Relaxed surfaces of InBi3Ta4O16 (P2)

Miller indices refer to the conventional cell with roughly a = 11.6 Å, b = 5.0 Å, c = 5.5 Å, beta = 90.3°. A slab's termination, or an adsorbate's site, needn't be the most stable one. Unless it was free, the lattice is the bulk crystal's, which may come from another functional.

A (211) slab (12 Bi, 4 In, 64 O and 16 Ta atoms), relaxed in r2SCAN with the first 43 atoms held:
96
Lattice="7.5309 0 0 -0.4918 13.4953 0 0 0 28.5287" pbc="T T F"
O 1.314 7.988 11.71
O 0.379 10.787 11.872
O 5.513 2.383 12.016
Ta 0.025 3.039 12.328
Ta 3.786 2.999 12.318
O 1.701 3.98 12.502
In 2.307 6.205 12.56
Bi 2.048 12.945 12.573
O 4.077 4.885 12.661
Bi 5.641 12.842 12.74
Bi 5.859 6.078 12.766
O 4.024 7.418 12.841
Ta 4.436 9.281 12.94
O 6.425 8.617 12.992
Ta 0.658 9.31 12.965
O 2.664 9.876 13.259
O 0.285 1.545 13.467
O 6.721 4.16 13.63
O 5.296 10.953 13.646
O 4.425 0.017 13.811
O 3.622 2.546 14.151
O 1.273 7.455 14.2
O 0.478 10.234 14.718
O 5.547 6.027 14.89
O 6.551 12.923 14.862
O 4.612 8.826 15.053
O 2.215 0.422 15.196
Ta 0.488 1.038 15.499
Ta 4.258 1.078 15.509
O 5.934 2.019 15.682
In 6.54 4.245 15.74
O 0.779 2.924 15.842
Bi 6.281 10.984 15.753
Bi 2.561 4.118 15.947
Bi 2.343 10.882 15.92
O 0.726 5.457 16.022
Ta 1.138 7.32 16.12
Ta 4.891 7.35 16.146
O 3.128 6.657 16.172
O 6.897 7.915 16.44
O 4.026 13.08 16.647
O 3.423 2.199 16.81
O 1.998 8.992 16.827
O 3.761 5.705 7.678
O 0.532 12.318 8.293
O 6.435 3.892 8.522
O 4.46 9.795 8.539
O 1.763 4.173 8.754
O 3.418 12.767 8.827
O -0.15 6.814 8.946
Bi 2.188 0.479 9.022
Ta 3.504 5.178 9.317
Ta 0.202 4.983 9.355
Bi 5.77 2.174 9.547
In 5.526 8.252 9.45
O -0.23 9.395 9.464
Bi 1.592 8.186 9.561
Ta 3.939 11.163 9.735
O 2.101 10.512 9.846
Ta 0.161 11.305 9.84
O 5.874 11.746 10.026
O 4.147 3.508 10.148
O 4.689 6.52 10.129
O 2.019 6 10.373
O 0.087 2.169 10.554
O 0.932 12.964 10.685
O 7.103 4.689 11.086
O 4.56 9.537 11.07
O 3.742 12.151 11.531
O 2.897 1.429 11.625
O 0.638 11.653 16.893
O 5.212 5.111 17.084
O 0.314 0.679 17.408
O 3.54 10.746 17.685
O 4.86 7.985 18
O 2.974 4.929 18.336
O 0.751 6.734 18.37
O 6.071 11.878 18.391
Ta 4.267 12.334 18.681
O 2.236 13.154 18.691
O 6.885 4.317 18.825
Ta 0.49 12.313 18.762
In 3.252 1.757 18.921
Ta 4.953 4.844 18.946
Bi 7.064 1.749 19.191
Ta 1.201 4.894 19.196
Bi 6.616 7.871 19.178
Bi 2.799 9.485 19.18
O 5.01 0.607 19.332
O 1.528 2.855 19.26
O 1.02 10.669 19.494
O 4.557 3.229 19.725
O 5.449 6.301 20.027
O 0.398 0.039 20.083
O 3.879 11.166 20.098
O 1.33 5.404 20.843
